Relaxed structures from a DFT study of (3-aminopropyl)triethoxysilane adsorbed on bare β-Mo2N(001)

They can include metastable forms and reference structures, such as a clean host or a free molecule. Learned potentials proposed many of the starting structures, and made any amorphous part.

A slab (9 C, 23 H, 64 Mo, 33 N, 3 O and 1 Si atoms), relaxed in r2SCAN+rVV10 with the first 48 atoms held:
133
Lattice="12.0144 0 0 0 12.0144 0 0 0 30" pbc="T T F"
Mo 3.004 0 5
Mo 9.011 0 5
Mo 0 3.004 5
Mo 6.007 3.004 5
Mo 3.004 6.007 5
Mo 9.011 6.007 5
Mo 0 9.011 5
Mo 6.007 9.011 5
N 4.505 1.502 5.111
N 10.513 1.502 5.111
N 1.502 4.505 5.111
N 7.509 4.505 5.111
N 4.505 7.509 5.111
N 10.513 7.509 5.111
N 1.502 10.513 5.111
N 7.509 10.513 5.111
Mo 0 0 5.221
Mo 6.007 0 5.221
Mo 3.004 3.004 5.221
Mo 9.011 3.004 5.221
Mo 0 6.007 5.221
Mo 6.007 6.007 5.221
Mo 3.004 9.011 5.221
Mo 9.011 9.011 5.221
Mo 1.502 1.502 6.975
Mo 7.509 1.502 6.975
Mo 4.505 4.505 6.975
Mo 10.513 4.505 6.975
Mo 1.502 7.509 6.975
Mo 7.509 7.509 6.975
Mo 4.505 10.513 6.975
Mo 10.513 10.513 6.975
N 3.004 0 7.085
N 9.011 0 7.085
N 0 3.004 7.085
N 6.007 3.004 7.085
N 3.004 6.007 7.085
N 9.011 6.007 7.085
N 0 9.011 7.085
N 6.007 9.011 7.085
Mo 4.505 1.502 7.196
Mo 10.513 1.502 7.196
Mo 1.502 4.505 7.196
Mo 7.509 4.505 7.196
Mo 4.505 7.509 7.196
Mo 10.513 7.509 7.196
Mo 1.502 10.513 7.196
Mo 7.509 10.513 7.196
N 4.498 10.511 9.029
N 1.506 1.493 9.074
N 7.502 1.495 9.09
N 4.502 4.504 9.08
N 10.52 4.513 9.089
N 1.506 7.514 9.051
N 7.509 7.512 9.082
Mo 2.999 9.023 9.136
N 10.521 10.508 9.072
Mo 3.004 2.997 9.184
Mo 9.009 3.006 9.191
Mo 0.02 6.031 9.195
Mo 6.013 6.003 9.188
Mo 9.016 9.008 9.18
Mo 0.011 12.003 9.184
Mo 5.98 11.991 9.193
Mo 9.013 0.006 9.3
Mo 6.007 3.001 9.307
Mo 12.011 3.001 9.303
Mo 3.001 6.016 9.311
Mo 9.012 6.007 9.306
Mo 0.014 9.012 9.319
Mo 5.998 9.02 9.311
Mo 3.009 12.001 9.325
Mo 4.513 7.504 10.947
Mo 4.52 1.529 10.968
Mo 10.514 1.5 10.974
Mo 1.491 4.479 10.961
Mo 7.505 4.513 10.974
Mo 10.49 7.499 10.967
Mo 1.482 10.492 11.018
Mo 7.527 10.523 10.966
Mo 1.512 1.533 11.06
Mo 7.542 1.521 11.076
Mo 4.508 4.51 11.066
Mo 10.495 4.48 11.075
Mo 1.471 7.474 11.101
Mo 7.5 7.512 11.068
Mo 4.567 10.545 11.111
Mo 10.472 10.511 11.056
N 3.024 9.004 11.234
N 12.002 0.009 11.324
N 6.044 0.036 11.36
N 3.012 3.015 11.378
N 9.01 3.009 11.381
N 6.007 6.007 11.376
N 11.987 5.984 11.354
N 9 9.005 11.363
H 2.395 0.78 13.425
O 1.596 7.606 13.444
N 4.445 10.471 13.371
H 1.011 5.641 13.495
H 4.126 8.415 13.453
O 1.372 10.316 13.465
H 3.499 10.797 13.546
H 3.541 5.795 13.572
H 0.03 11.873 13.568
H 10.901 7.941 13.651
H 5.082 11.173 13.743
H 10.143 10.304 13.941
H 5.718 8.942 13.967
C 4.654 9.174 14.044
C 1.549 6.32 14.161
H 8.819 9.178 14.204
C 0.845 11.495 14.183
C 1.905 0.533 14.38
Si 1.384 8.94 14.409
C 2.932 5.818 14.482
C 9.778 9.513 14.606
C 10.744 8.357 14.66
H 1.44 1.443 14.762
H 2.864 4.796 14.864
H 2.68 0.223 15.087
H 0.943 6.452 15.062
H 0.432 11.163 15.139
H 3.43 6.433 15.232
O 12.002 8.771 15.22
H 10.363 7.552 15.294
C 4.187 9.105 15.493
H 9.628 9.941 15.6
C 2.659 9.161 15.753
H 4.576 8.167 15.896
H 4.684 9.896 16.065
H 2.39 10.131 16.191
H 2.399 8.442 16.536

A slab (9 C, 23 H, 64 Mo, 33 N, 3 O and 1 Si atoms), relaxed in r2SCAN+rVV10 with the first 48 atoms held:
133
Lattice="12.0144 0 0 0 12.0144 0 0 0 30" pbc="T T F"
Mo 3.004 0 5
Mo 9.011 0 5
Mo 0 3.004 5
Mo 6.007 3.004 5
Mo 3.004 6.007 5
Mo 9.011 6.007 5
Mo 0 9.011 5
Mo 6.007 9.011 5
N 4.505 1.502 5.111
N 10.513 1.502 5.111
N 1.502 4.505 5.111
N 7.509 4.505 5.111
N 4.505 7.509 5.111
N 10.513 7.509 5.111
N 1.502 10.513 5.111
N 7.509 10.513 5.111
Mo 0 0 5.221
Mo 6.007 0 5.221
Mo 3.004 3.004 5.221
Mo 9.011 3.004 5.221
Mo 0 6.007 5.221
Mo 6.007 6.007 5.221
Mo 3.004 9.011 5.221
Mo 9.011 9.011 5.221
Mo 1.502 1.502 6.975
Mo 7.509 1.502 6.975
Mo 4.505 4.505 6.975
Mo 10.513 4.505 6.975
Mo 1.502 7.509 6.975
Mo 7.509 7.509 6.975
Mo 4.505 10.513 6.975
Mo 10.513 10.513 6.975
N 3.004 0 7.085
N 9.011 0 7.085
N 0 3.004 7.085
N 6.007 3.004 7.085
N 3.004 6.007 7.085
N 9.011 6.007 7.085
N 0 9.011 7.085
N 6.007 9.011 7.085
Mo 4.505 1.502 7.196
Mo 10.513 1.502 7.196
Mo 1.502 4.505 7.196
Mo 7.509 4.505 7.196
Mo 4.505 7.509 7.196
Mo 10.513 7.509 7.196
Mo 1.502 10.513 7.196
Mo 7.509 10.513 7.196
N 1.504 7.515 9.049
N 1.504 1.498 9.078
N 7.505 1.499 9.088
N 4.504 4.512 9.079
N 10.517 4.512 9.082
N 7.505 7.513 9.075
N 4.501 10.506 9.061
N 10.518 10.508 9.08
Mo 3.005 3.006 9.179
Mo 9.009 3.009 9.187
Mo 0.011 6.023 9.176
Mo 5.996 6.018 9.193
Mo 2.999 9 9.173
Mo 9.01 9.013 9.183
Mo 6.003 12.01 9.181
Mo 12.012 12.012 9.19
Mo 3.001 0.001 9.302
Mo 9.012 0.004 9.306
Mo 6.01 3.009 9.307
Mo 12.006 2.997 9.299
Mo 3.01 6.023 9.317
Mo 9.009 6.004 9.301
Mo 0.012 9.006 9.322
Mo 6.001 9.004 9.307
Mo 4.509 1.512 10.964
Mo 10.511 1.505 10.984
Mo 1.492 4.477 10.956
Mo 7.506 4.508 10.984
Mo 4.502 7.523 11.031
Mo 10.495 7.503 10.961
Mo 1.512 10.522 11.018
Mo 7.518 10.52 10.96
Mo 4.55 10.564 11.043
Mo 1.493 1.525 11.063
Mo 7.508 1.507 11.076
Mo 4.497 4.484 11.068
Mo 10.487 4.473 11.069
Mo 1.505 7.444 11.097
Mo 7.548 7.499 11.06
Mo 10.485 10.513 11.065
N 6.012 5.996 11.346
N 11.991 5.98 11.321
N 3.008 9.025 11.274
N 6.024 0.018 11.383
N 11.989 0.022 11.353
N 3.002 2.996 11.368
N 8.996 2.998 11.373
N 9.005 9.016 11.382
N 1.527 10.426 13.292
O 4.382 7.626 13.434
H 6.353 7.073 13.496
O 1.674 7.346 13.468
H 11.191 8.336 13.454
H 1.19 9.482 13.46
H 3.581 10.137 13.487
H 4.097 4.919 13.636
H 0.128 5.99 13.585
H 6.192 9.597 13.557
H 0.804 11.068 13.609
H 1.797 4.027 13.998
C 2.782 10.653 14.034
H 2.999 11.722 13.973
C 0.505 6.808 14.198
C 5.662 7.606 14.154
H 3.003 2.775 14.263
Si 3.059 7.387 14.403
C 11.469 7.865 14.408
C 6.143 8.998 14.473
C 2.619 3.721 14.653
C 3.719 4.751 14.66
H 10.57 7.4 14.819
H 7.152 8.944 14.89
H 0.855 6.394 15.147
H 5.541 7.003 15.06
H 11.796 8.647 15.099
O 3.251 5.992 15.212
H 5.5 9.5 15.196
H 4.565 4.426 15.271
C 2.779 10.185 15.486
H 2.229 3.567 15.661
C 2.821 8.655 15.75
H 1.913 10.621 15.995
H 3.652 10.641 15.958
H 1.895 8.333 16.24
H 3.595 8.438 16.493

A slab (9 C, 23 H, 64 Mo, 33 N, 3 O and 1 Si atoms), relaxed in r2SCAN+rVV10 with the first 48 atoms held:
133
Lattice="12.0144 0 0 0 12.0144 0 0 0 30" pbc="T T F"
Mo 3.004 0 5
Mo 9.011 0 5
Mo 0 3.004 5
Mo 6.007 3.004 5
Mo 3.004 6.007 5
Mo 9.011 6.007 5
Mo 0 9.011 5
Mo 6.007 9.011 5
N 4.505 1.502 5.111
N 10.513 1.502 5.111
N 1.502 4.505 5.111
N 7.509 4.505 5.111
N 4.505 7.509 5.111
N 10.513 7.509 5.111
N 1.502 10.513 5.111
N 7.509 10.513 5.111
Mo 0 0 5.221
Mo 6.007 0 5.221
Mo 3.004 3.004 5.221
Mo 9.011 3.004 5.221
Mo 0 6.007 5.221
Mo 6.007 6.007 5.221
Mo 3.004 9.011 5.221
Mo 9.011 9.011 5.221
Mo 1.502 1.502 6.975
Mo 7.509 1.502 6.975
Mo 4.505 4.505 6.975
Mo 10.513 4.505 6.975
Mo 1.502 7.509 6.975
Mo 7.509 7.509 6.975
Mo 4.505 10.513 6.975
Mo 10.513 10.513 6.975
N 3.004 0 7.085
N 9.011 0 7.085
N 0 3.004 7.085
N 6.007 3.004 7.085
N 3.004 6.007 7.085
N 9.011 6.007 7.085
N 0 9.011 7.085
N 6.007 9.011 7.085
Mo 4.505 1.502 7.196
Mo 10.513 1.502 7.196
Mo 1.502 4.505 7.196
Mo 7.509 4.505 7.196
Mo 4.505 7.509 7.196
Mo 10.513 7.509 7.196
Mo 1.502 10.513 7.196
Mo 7.509 10.513 7.196
N 4.501 10.512 9.026
N 1.503 1.497 9.072
N 7.504 1.498 9.087
N 4.503 4.503 9.082
N 10.518 4.51 9.088
N 1.505 7.516 9.066
N 7.508 7.515 9.085
N 10.515 10.513 9.067
Mo 3.005 2.994 9.189
Mo 9.011 3.003 9.191
Mo 0.01 6.021 9.191
Mo 6.015 6.006 9.187
Mo 3.01 9.024 9.151
Mo 9.015 9.009 9.183
Mo 0.004 12.01 9.181
Mo 5.985 11.996 9.188
Mo 9.014 0 9.305
Mo 0.001 3 9.308
Mo 6.013 3.01 9.305
Mo 2.999 6.007 9.305
Mo 9.008 6.004 9.309
Mo 5.997 9.029 9.319
Mo 12.01 9.01 9.306
Mo 3.015 12.005 9.317
Mo 4.521 1.526 10.964
Mo 10.525 1.502 10.968
Mo 1.5 4.497 10.972
Mo 7.507 4.51 10.969
Mo 4.493 7.499 10.959
Mo 10.494 7.497 10.967
Mo 1.493 10.492 10.962
Mo 7.527 10.515 10.966
Mo 1.517 1.513 11.063
Mo 7.549 1.524 11.072
Mo 4.502 4.532 11.069
Mo 10.5 4.486 11.074
Mo 1.461 7.475 11.071
Mo 7.477 7.514 11.074
Mo 10.502 10.5 11.072
Mo 4.531 10.563 11.117
N 6.046 0.028 11.339
N 3.005 9.002 11.278
N 0.003 12.012 11.343
N 3.011 3.015 11.369
N 9.018 3.008 11.387
N 6.005 6.006 11.377
N 11.993 5.982 11.369
N 9.003 8.996 11.36
H 2.184 0.254 13.114
H 4.302 1.339 13.272
H 0.782 7.787 13.356
N 4.458 10.454 13.38
H 5.093 9.677 13.546
H 9.644 10.96 13.454
H 3.526 10.101 13.608
H 11.267 10.187 13.555
H 2.514 7.539 13.788
H 11.398 0.651 13.861
C 2.454 0.621 14.128
C 10.493 10.73 14.116
C 3.975 0.787 14.178
H 1.981 1.605 14.232
C 1.498 7.621 14.181
H 5.86 11.789 14.162
C 4.809 11.538 14.327
O 1.745 9.994 14.508
C 11.038 0.011 14.677
H 1.236 6.673 14.654
H 10.123 10.065 14.899
H 4.249 1.447 15.006
H 10.255 0.558 15.206
C 1.38 8.769 15.157
Si 1.626 11.45 15.287
H 4.702 11.165 15.352
H 0.353 8.851 15.532
O 0.073 11.803 15.625
H 2.043 8.611 16.016
O 2.39 11.377 16.724
H 1.218 10.246 18.006
C 1.77 11.193 17.999
H 1.046 11.995 18.167
H 3.554 10.385 18.892
H 3.385 0.124 19.056
C 2.841 11.193 19.063
H 2.394 11.057 20.049

The free adsorbate (9 C, 23 H, 1 N, 3 O and 1 Si atoms), relaxed in r2SCAN+rVV10:
37
pbc="F F F"
N 3.031 1.661 -0.151
C 2.986 0.204 -0.089
C 2.386 -0.402 1.184
C 0.954 0.054 1.498
Si -0.27 -0.156 0.115
O -0.128 1.004 -1.026
C -0.953 2.153 -1.185
C -0.147 3.419 -0.995
O -0.023 -1.543 -0.717
C 0.036 -2.816 -0.08
C 1.02 -3.697 -0.813
O -1.757 -0.115 0.804
C -2.945 -0.395 0.063
C -4.118 0.291 0.722
H 2.091 2.028 -0.229
H 3.435 2.042 0.697
H 2.422 -0.14 -0.961
H 4.005 -0.177 -0.21
H 2.41 -1.493 1.084
H 3.039 -0.161 2.032
H 0.951 1.115 1.776
H 0.579 -0.474 2.38
H -1.375 2.12 -2.194
H -1.786 2.124 -0.473
H 0.702 3.438 -1.68
H 0.228 3.491 0.028
H -0.767 4.296 -1.189
H -0.964 -3.264 -0.093
H 0.33 -2.71 0.973
H 2.02 -3.261 -0.785
H 0.725 -3.804 -1.857
H 1.06 -4.689 -0.358
H -2.837 -0.059 -0.976
H -3.099 -1.48 0.038
H -4.223 -0.045 1.754
H -5.042 0.066 0.187
H -3.977 1.373 0.729

A slab (9 C, 23 H, 64 Mo, 33 N, 3 O and 1 Si atoms), relaxed in rev-vdW-DF2 with the first 48 atoms held:
133
Lattice="12.0456 0 0 0 12.0456 0 0 0 30.078" pbc="T T F"
Mo 3.012 0 5.013
Mo 9.034 0 5.013
Mo 0 3.012 5.013
Mo 6.023 3.012 5.013
Mo 3.012 6.023 5.013
Mo 9.034 6.023 5.013
Mo 0 9.034 5.013
Mo 6.023 9.034 5.013
N 4.517 1.506 5.124
N 10.54 1.506 5.124
N 1.506 4.517 5.124
N 7.529 4.517 5.124
N 4.517 7.529 5.124
N 10.54 7.529 5.124
N 1.506 10.54 5.124
N 7.529 10.54 5.124
Mo 0 0 5.235
Mo 6.023 0 5.235
Mo 3.012 3.012 5.235
Mo 9.034 3.012 5.235
Mo 0 6.023 5.235
Mo 6.023 6.023 5.235
Mo 3.012 9.034 5.235
Mo 9.034 9.034 5.235
Mo 1.506 1.506 6.993
Mo 7.529 1.506 6.993
Mo 4.517 4.517 6.993
Mo 10.54 4.517 6.993
Mo 1.506 7.529 6.993
Mo 7.529 7.529 6.993
Mo 4.517 10.54 6.993
Mo 10.54 10.54 6.993
N 3.012 0 7.103
N 9.034 0 7.103
N 0 3.012 7.103
N 6.023 3.012 7.103
N 3.012 6.023 7.103
N 9.034 6.023 7.103
N 0 9.034 7.103
N 6.023 9.034 7.103
Mo 4.517 1.506 7.215
Mo 10.54 1.506 7.215
Mo 1.506 4.517 7.215
Mo 7.529 4.517 7.215
Mo 4.517 7.529 7.215
Mo 10.54 7.529 7.215
Mo 1.506 10.54 7.215
Mo 7.529 10.54 7.215
N 1.51 1.497 9.1
N 7.523 1.5 9.112
N 4.514 4.517 9.104
N 10.545 4.523 9.111
N 1.509 7.534 9.082
N 7.528 7.532 9.106
N 4.512 10.54 9.056
N 10.547 10.535 9.099
Mo 3.013 3.007 9.204
Mo 9.032 3.013 9.211
Mo 0.015 6.041 9.215
Mo 6.028 6.02 9.208
Mo 3.008 9.048 9.175
Mo 9.037 9.031 9.204
Mo 0.011 12.034 9.211
Mo 6.001 12.027 9.212
Mo 9.035 0.004 9.32
Mo 6.022 3.008 9.326
Mo 12.042 3.009 9.322
Mo 3.01 6.032 9.33
Mo 9.035 6.023 9.325
Mo 0.014 9.037 9.338
Mo 6.015 9.043 9.331
Mo 3.015 12.032 9.342
Mo 4.529 1.529 11.006
Mo 10.539 1.506 11.014
Mo 1.496 4.493 10.998
Mo 7.526 4.523 11.014
Mo 4.526 7.519 10.988
Mo 10.52 7.521 11.005
Mo 7.545 10.549 11.006
Mo 1.514 1.535 11.091
Mo 7.554 1.523 11.108
Mo 4.518 4.519 11.098
Mo 10.525 4.498 11.106
Mo 1.483 7.5 11.135
Mo 7.524 7.532 11.101
Mo 1.484 10.522 11.058
Mo 10.503 10.539 11.089
Mo 4.568 10.565 11.144
N 3.029 9.028 11.275
N 6.052 0.029 11.375
N 12.033 0.01 11.353
N 3.017 3.021 11.394
N 9.032 3.017 11.396
N 6.025 6.021 11.39
N 12.022 6.006 11.371
N 9.025 9.031 11.388
N 4.458 10.499 13.409
H 2.374 0.811 13.49
H 1.007 5.641 13.517
O 1.6 7.615 13.494
H 4.136 8.432 13.478
O 1.374 10.346 13.519
H 3.504 10.831 13.591
H 0.008 11.9 13.613
H 3.548 5.78 13.659
H 10.902 7.994 13.711
H 5.105 11.207 13.778
H 5.741 8.96 13.995
C 4.668 9.194 14.079
H 10.066 10.319 14.116
C 1.534 6.317 14.207
C 0.829 11.527 14.238
C 1.881 0.546 14.447
H 8.786 9.129 14.4
Si 1.389 8.957 14.473
C 2.909 5.8 14.559
C 10.763 8.362 14.75
H 1.4 1.455 14.839
C 9.757 9.491 14.775
H 2.82 4.766 14.928
H 0.901 6.445 15.1
H 2.663 0.239 15.162
H 0.406 11.188 15.197
H 3.398 6.401 15.338
O 12.032 8.789 15.297
H 10.422 7.511 15.362
C 4.208 9.107 15.533
C 2.682 9.196 15.812
H 9.629 9.881 15.796
H 4.58 8.141 15.911
H 4.734 9.875 16.126
H 2.434 10.19 16.226
H 2.418 8.498 16.624

A slab (9 C, 23 H, 64 Mo, 33 N, 3 O and 1 Si atoms), relaxed in vdW-DF2 with the first 48 atoms held:
133
Lattice="12.3616 0 0 0 12.3616 0 0 0 30.867" pbc="T T F"
Mo 3.091 0 5.144
Mo 9.271 0 5.144
Mo 0 3.091 5.144
Mo 6.181 3.091 5.144
Mo 3.091 6.181 5.144
Mo 9.271 6.181 5.144
Mo 0 9.271 5.144
Mo 6.181 9.271 5.144
N 4.635 1.545 5.259
N 10.817 1.545 5.259
N 1.545 4.635 5.259
N 7.726 4.635 5.259
N 4.635 7.726 5.259
N 10.817 7.726 5.259
N 1.545 10.817 5.259
N 7.726 10.817 5.259
Mo 0 0 5.372
Mo 6.181 0 5.372
Mo 3.091 3.091 5.372
Mo 9.271 3.091 5.372
Mo 0 6.181 5.372
Mo 6.181 6.181 5.372
Mo 3.091 9.271 5.372
Mo 9.271 9.271 5.372
Mo 1.545 1.545 7.177
Mo 7.726 1.545 7.177
Mo 4.635 4.635 7.177
Mo 10.817 4.635 7.177
Mo 1.545 7.726 7.177
Mo 7.726 7.726 7.177
Mo 4.635 10.817 7.177
Mo 10.817 10.817 7.177
N 3.091 0 7.29
N 9.271 0 7.29
N 0 3.091 7.29
N 6.181 3.091 7.29
N 3.091 6.181 7.29
N 9.271 6.181 7.29
N 0 9.271 7.29
N 6.181 9.271 7.29
Mo 4.635 1.545 7.404
Mo 10.817 1.545 7.404
Mo 1.545 4.635 7.404
Mo 7.726 4.635 7.404
Mo 4.635 7.726 7.404
Mo 10.817 7.726 7.404
Mo 1.545 10.817 7.404
Mo 7.726 10.817 7.404
N 1.55 7.734 9.339
N 4.629 10.814 9.308
N 1.549 1.533 9.352
N 7.716 1.536 9.371
N 4.631 4.634 9.357
N 10.825 4.645 9.37
N 7.726 7.73 9.361
Mo 3.089 9.286 9.405
N 10.825 10.812 9.351
Mo 3.093 3.082 9.454
Mo 9.27 3.092 9.463
Mo 0.023 6.206 9.48
Mo 6.189 6.176 9.457
Mo 9.275 9.268 9.458
Mo 0.013 12.349 9.464
Mo 6.15 12.333 9.476
Mo 9.272 0.006 9.609
Mo 6.185 3.09 9.615
Mo 12.354 3.086 9.609
Mo 3.088 6.189 9.618
Mo 9.27 6.177 9.616
Mo 0.012 9.274 9.629
Mo 6.176 9.285 9.623
Mo 3.098 12.35 9.637
Mo 10.822 1.538 11.321
Mo 4.65 1.576 11.317
Mo 1.534 4.603 11.302
Mo 7.72 4.644 11.322
Mo 4.638 7.717 11.285
Mo 10.791 7.712 11.313
Mo 7.749 10.827 11.318
Mo 1.562 1.584 11.398
Mo 7.762 1.573 11.419
Mo 4.637 4.644 11.404
Mo 10.798 4.61 11.418
Mo 1.501 7.686 11.445
Mo 7.719 7.734 11.411
Mo 1.523 10.788 11.354
Mo 10.774 10.808 11.396
N 3.112 9.262 11.547
Mo 4.702 10.867 11.458
N 6.229 0.046 11.696
N 12.354 0.008 11.659
N 3.103 3.104 11.705
N 9.273 3.097 11.711
N 12.331 6.149 11.698
N 6.183 6.182 11.697
N 9.263 9.264 11.706
N 4.546 10.815 13.803
H 1.21 5.818 13.931
H 4.294 8.733 13.929
O 1.697 7.834 13.953
O 1.381 10.56 14.01
H 3.59 11.123 13.972
H 0.021 12.134 14.01
H 2.337 0.788 14.078
H 3.741 6.034 14.129
H 5.164 11.538 14.176
H 11.262 8.096 14.271
H 5.859 9.321 14.46
C 4.785 9.512 14.516
C 1.686 6.491 14.642
H 10.327 10.383 14.701
C 0.777 11.763 14.697
C 1.824 0.47 14.992
C 3.089 6.024 15.007
H 9.116 9.145 15.025
Si 1.454 9.165 14.961
C 11.136 8.455 15.3
H 1.322 1.345 15.413
H 3.032 4.992 15.367
C 10.075 9.549 15.361
H 1.044 6.565 15.523
H 0.289 11.426 15.611
H 2.573 0.13 15.713
H 3.537 6.634 15.793
O 0.062 8.946 15.816
H 10.86 7.603 15.926
C 4.318 9.438 15.985
C 2.775 9.421 16.292
H 4.754 8.518 16.386
H 9.966 9.924 16.382
H 4.784 10.255 16.546
H 2.489 10.37 16.759
H 2.584 8.671 17.066

A slab (64 Mo and 32 N atoms), relaxed in rev-vdW-DF2 with the first 48 atoms held:
96
Lattice="12.0456 0 0 0 12.0456 0 0 0 30.078" pbc="T T F"
Mo 3.012 0 5.013
Mo 9.034 0 5.013
Mo 0 3.012 5.013
Mo 6.023 3.012 5.013
Mo 3.012 6.023 5.013
Mo 9.034 6.023 5.013
Mo 0 9.034 5.013
Mo 6.023 9.034 5.013
N 4.517 1.506 5.124
N 10.54 1.506 5.124
N 1.506 4.517 5.124
N 7.529 4.517 5.124
N 4.517 7.529 5.124
N 10.54 7.529 5.124
N 1.506 10.54 5.124
N 7.529 10.54 5.124
Mo 0 0 5.235
Mo 6.023 0 5.235
Mo 3.012 3.012 5.235
Mo 9.034 3.012 5.235
Mo 0 6.023 5.235
Mo 6.023 6.023 5.235
Mo 3.012 9.034 5.235
Mo 9.034 9.034 5.235
Mo 1.506 1.506 6.993
Mo 7.529 1.506 6.993
Mo 4.517 4.517 6.993
Mo 10.54 4.517 6.993
Mo 1.506 7.529 6.993
Mo 7.529 7.529 6.993
Mo 4.517 10.54 6.993
Mo 10.54 10.54 6.993
N 3.012 0 7.103
N 9.034 0 7.103
N 0 3.012 7.103
N 6.023 3.012 7.103
N 3.012 6.023 7.103
N 9.034 6.023 7.103
N 0 9.034 7.103
N 6.023 9.034 7.103
Mo 4.517 1.506 7.215
Mo 10.54 1.506 7.215
Mo 1.506 4.517 7.215
Mo 7.529 4.517 7.215
Mo 4.517 7.529 7.215
Mo 10.54 7.529 7.215
Mo 1.506 10.54 7.215
Mo 7.529 10.54 7.215
N 1.506 1.506 9.108
N 7.529 1.506 9.107
N 4.517 4.517 9.107
N 10.54 4.517 9.107
N 1.506 7.529 9.107
N 7.528 7.529 9.107
N 4.517 10.54 9.107
N 10.54 10.54 9.107
Mo 0 0 9.21
Mo 6.023 0 9.21
Mo 3.011 3.012 9.21
Mo 9.034 3.011 9.21
Mo 0 6.023 9.21
Mo 6.023 6.023 9.21
Mo 3.011 9.034 9.21
Mo 9.034 9.034 9.21
Mo 3.011 0 9.329
Mo 9.034 0 9.329
Mo 0 3.011 9.329
Mo 6.023 3.011 9.329
Mo 3.011 6.023 9.329
Mo 9.034 6.023 9.329
Mo 0 9.034 9.329
Mo 6.023 9.034 9.329
Mo 4.517 1.506 11.013
Mo 10.54 1.506 11.013
Mo 1.506 4.517 11.013
Mo 7.528 4.517 11.013
Mo 4.517 7.529 11.013
Mo 10.54 7.529 11.013
Mo 1.506 10.54 11.013
Mo 7.528 10.54 11.013
Mo 1.506 1.505 11.103
Mo 7.528 1.506 11.103
Mo 4.517 4.517 11.103
Mo 10.54 4.517 11.103
Mo 1.506 7.528 11.103
Mo 7.529 7.529 11.103
Mo 4.517 10.54 11.103
Mo 10.54 10.54 11.103
N 0 0 11.387
N 6.023 0 11.387
N 3.011 3.011 11.387
N 9.034 3.012 11.386
N 0 6.023 11.387
N 6.023 6.023 11.386
N 3.011 9.034 11.387
N 9.034 9.034 11.386

A slab (64 Mo and 32 N atoms), relaxed in vdW-DF2 with the first 48 atoms held:
96
Lattice="12.3616 0 0 0 12.3616 0 0 0 30.867" pbc="T T F"
Mo 3.091 0 5.144
Mo 9.271 0 5.144
Mo 0 3.091 5.144
Mo 6.181 3.091 5.144
Mo 3.091 6.181 5.144
Mo 9.271 6.181 5.144
Mo 0 9.271 5.144
Mo 6.181 9.271 5.144
N 4.635 1.545 5.259
N 10.817 1.545 5.259
N 1.545 4.635 5.259
N 7.726 4.635 5.259
N 4.635 7.726 5.259
N 10.817 7.726 5.259
N 1.545 10.817 5.259
N 7.726 10.817 5.259
Mo 0 0 5.372
Mo 6.181 0 5.372
Mo 3.091 3.091 5.372
Mo 9.271 3.091 5.372
Mo 0 6.181 5.372
Mo 6.181 6.181 5.372
Mo 3.091 9.271 5.372
Mo 9.271 9.271 5.372
Mo 1.545 1.545 7.177
Mo 7.726 1.545 7.177
Mo 4.635 4.635 7.177
Mo 10.817 4.635 7.177
Mo 1.545 7.726 7.177
Mo 7.726 7.726 7.177
Mo 4.635 10.817 7.177
Mo 10.817 10.817 7.177
N 3.091 0 7.29
N 9.271 0 7.29
N 0 3.091 7.29
N 6.181 3.091 7.29
N 3.091 6.181 7.29
N 9.271 6.181 7.29
N 0 9.271 7.29
N 6.181 9.271 7.29
Mo 4.635 1.545 7.404
Mo 10.817 1.545 7.404
Mo 1.545 4.635 7.404
Mo 7.726 4.635 7.404
Mo 4.635 7.726 7.404
Mo 10.817 7.726 7.404
Mo 1.545 10.817 7.404
Mo 7.726 10.817 7.404
N 1.545 1.545 9.359
N 7.726 1.545 9.359
N 4.636 4.636 9.359
N 10.816 4.636 9.359
N 1.545 7.726 9.359
N 7.726 7.726 9.359
N 4.636 10.817 9.359
N 10.816 10.816 9.359
Mo 0 0 9.46
Mo 6.181 0 9.46
Mo 3.09 3.091 9.46
Mo 9.271 3.091 9.46
Mo 0 6.181 9.46
Mo 6.181 6.181 9.46
Mo 3.09 9.271 9.46
Mo 9.271 9.271 9.46
Mo 3.09 0 9.62
Mo 9.271 0 9.62
Mo 0 3.09 9.62
Mo 6.181 3.091 9.62
Mo 3.09 6.181 9.62
Mo 9.271 6.181 9.619
Mo 0 9.271 9.619
Mo 6.181 9.271 9.619
Mo 4.636 1.545 11.322
Mo 10.816 1.545 11.322
Mo 1.545 4.636 11.322
Mo 7.726 4.636 11.322
Mo 4.636 7.726 11.322
Mo 10.817 7.726 11.322
Mo 1.545 10.816 11.322
Mo 7.726 10.817 11.322
Mo 1.545 1.545 11.412
Mo 7.726 1.546 11.412
Mo 4.636 4.635 11.412
Mo 10.816 4.636 11.412
Mo 1.546 7.726 11.412
Mo 7.726 7.726 11.412
Mo 4.636 10.816 11.412
Mo 10.817 10.816 11.412
N 0 0 11.693
N 6.181 0 11.693
N 3.09 3.09 11.693
N 9.271 3.091 11.692
N 0 6.181 11.693
N 6.181 6.181 11.692
N 3.091 9.271 11.693
N 9.271 9.271 11.692
